Relaxed surfaces of NbNi3 (I4/mmm)

Miller indices refer to the conventional cell with roughly a = 3.6 Å, c = 7.4 Å. A slab's termination, or an adsorbate's site, needn't be the most stable one. Unless it was free, the lattice is the bulk crystal's, which may come from another functional.

A (112) slab (7 Nb and 21 Ni atoms), relaxed in r2SCAN:
28
Lattice="4.5001 0 0 0 5.0995 0 0 0 27.3859" pbc="T T F"
Ni 1.469 0 7.394
Nb 1.452 2.55 7.445
Ni 3.715 1.223 7.455
Ni 3.715 3.877 7.455
Nb 0.026 0 9.457
Ni 2.241 1.285 9.511
Ni 0.001 2.55 9.466
Ni 2.241 3.814 9.511
Ni 3.057 0 11.595
Ni 0.803 1.272 11.594
Nb 3.055 2.55 11.603
Ni 0.803 3.827 11.594
Nb 1.611 0 13.693
Ni 3.861 1.273 13.693
Ni 1.611 2.55 13.693
Ni 3.861 3.826 13.693
Ni 0.165 0 15.791
Ni 2.419 1.272 15.792
Nb 0.167 2.55 15.783
Ni 2.419 3.827 15.792
Nb 3.196 0 17.928
Ni 0.981 1.285 17.875
Ni 3.22 2.55 17.92
Ni 0.981 3.814 17.875
Ni 4.007 1.223 19.931
Nb 1.769 2.55 19.941
Ni 4.007 3.877 19.931
Ni 1.752 0 19.992

A (001) slab (4 Nb and 12 Ni atoms), relaxed in r2SCAN with the first 8 atoms held:
16
Lattice="3.6059 0 0 0 3.6059 0 0 0 27.7584" pbc="T T F"
Ni 1.803 0 11.098
Ni 0 1.803 11.098
Nb 0 0 12.952
Ni 1.803 1.803 12.952
Ni 1.803 0 14.806
Ni 0 1.803 14.806
Ni 0 0 16.66
Nb 1.803 1.803 16.66
Ni 1.803 0 7.505
Ni 0 1.803 7.505
Ni 0 0 9.172
Nb 1.803 1.803 9.244
Ni 1.803 0 18.523
Ni 0 1.803 18.523
Ni 1.803 1.803 20.209
Nb 0 0 20.413

A (110) slab (12 Nb and 36 Ni atoms), relaxed in r2SCAN:
48
Lattice="5.0995 0 0 0 7.4162 0 0 0 30.0784" pbc="T T F"
Ni 1.275 5.562 7.624
Ni 3.825 5.562 7.624
Ni 0 3.721 8.635
Ni 2.55 7.403 8.635
Nb 0 0.028 8.73
Nb 2.55 3.68 8.73
Ni 1.275 1.854 9.886
Ni 3.825 1.854 9.886
Ni 1.275 5.562 10.008
Ni 3.825 5.562 10.008
Ni 0 0.009 11.217
Nb 2.55 0.02 11.163
Nb 0 3.688 11.163
Ni 2.55 3.699 11.217
Ni 1.275 1.854 12.489
Ni 3.825 1.854 12.489
Ni 1.275 5.562 12.498
Ni 3.825 5.562 12.498
Ni 0 3.709 13.751
Nb 2.55 3.711 13.781
Nb 0 7.413 13.781
Ni 2.55 7.415 13.751
Ni 1.275 1.854 15.037
Ni 3.825 1.854 15.037
Ni 1.275 5.562 15.042
Ni 3.825 5.562 15.042
Ni 0 0.001 16.327
Nb 2.55 0.003 16.297
Nb 0 3.705 16.297
Ni 2.55 3.707 16.327
Ni 1.275 1.854 17.58
Ni 3.825 1.854 17.58
Ni 1.275 5.562 17.589
Ni 3.825 5.562 17.589
Ni 0 3.717 18.862
Nb 2.55 3.729 18.915
Nb 0 7.396 18.915
Ni 2.55 7.407 18.862
Ni 1.275 1.854 20.07
Ni 3.825 1.854 20.07
Ni 1.275 5.562 20.192
Ni 3.825 5.562 20.192
Nb 0 3.736 21.348
Nb 2.55 7.388 21.348
Ni 0 0.013 21.443
Ni 2.55 3.695 21.443
Ni 1.275 1.854 22.454
Ni 3.825 1.854 22.454

A (111) slab (18 Nb and 54 Ni atoms), relaxed in r2SCAN:
72
Lattice="5.0995 0 0 0 15.6846 0 0 0 25.6304" pbc="T T F"
Ni 0 3.417 7.504
Nb 2.55 3.488 7.546
Ni 1.235 1.38 8.093
Ni 3.864 1.38 8.093
Ni 1.27 9.079 8.18
Ni 3.829 9.079 8.18
Ni 2.55 7.024 8.569
Ni 0 14.909 8.594
Nb 2.55 14.885 8.639
Nb 0 6.959 8.666
Ni 1.286 4.842 9.181
Ni 3.813 4.842 9.181
Ni 1.229 12.749 9.206
Ni 3.871 12.749 9.206
Ni 0 10.609 9.637
Nb 0 2.695 9.837
Ni 2.55 2.668 9.815
Nb 2.55 10.548 9.793
Ni 1.269 8.319 10.445
Ni 3.831 8.319 10.445
Ni 1.286 0.505 10.451
Ni 3.813 0.505 10.451
Nb 0 14.042 10.95
Ni 0 6.169 11.033
Nb 2.55 6.186 10.966
Ni 2.55 14.013 10.962
Ni 1.273 4.02 11.649
Ni 3.826 4.02 11.649
Ni 1.273 11.857 11.589
Ni 3.826 11.857 11.589
Nb 0 9.715 12.122
Nb 2.55 1.849 12.249
Ni 0 1.853 12.246
Ni 2.55 9.695 12.19
Ni 1.277 7.523 12.815
Ni 3.822 7.523 12.815
Ni 1.27 15.365 12.815
Ni 3.829 15.365 12.815
Ni 2.55 5.351 13.44
Ni 0 13.193 13.384
Nb 2.55 13.198 13.382
Nb 0 5.331 13.508
Ni 1.273 3.189 14.042
Ni 3.826 3.189 14.042
Ni 1.273 11.026 13.981
Ni 3.826 11.026 13.981
Ni 0 8.877 14.598
Nb 0 1.004 14.681
Ni 2.55 1.034 14.668
Nb 2.55 8.86 14.664
Ni 1.269 6.728 15.186
Ni 3.831 6.728 15.186
Ni 1.286 14.541 15.18
Ni 3.813 14.541 15.18
Nb 2.55 4.498 15.838
Nb 0 12.351 15.794
Ni 2.55 12.378 15.815
Ni 0 4.438 15.993
Ni 1.229 2.298 16.424
Ni 3.871 2.298 16.424
Ni 1.286 10.204 16.449
Ni 3.813 10.204 16.449
Ni 0 0.137 17.036
Nb 2.55 0.162 16.992
Nb 0 8.087 16.965
Ni 2.55 8.022 17.062
Ni 1.27 5.967 17.45
Ni 3.829 5.967 17.45
Ni 1.235 13.667 17.537
Ni 3.864 13.667 17.537
Ni 0 11.629 18.126
Nb 2.55 11.558 18.084
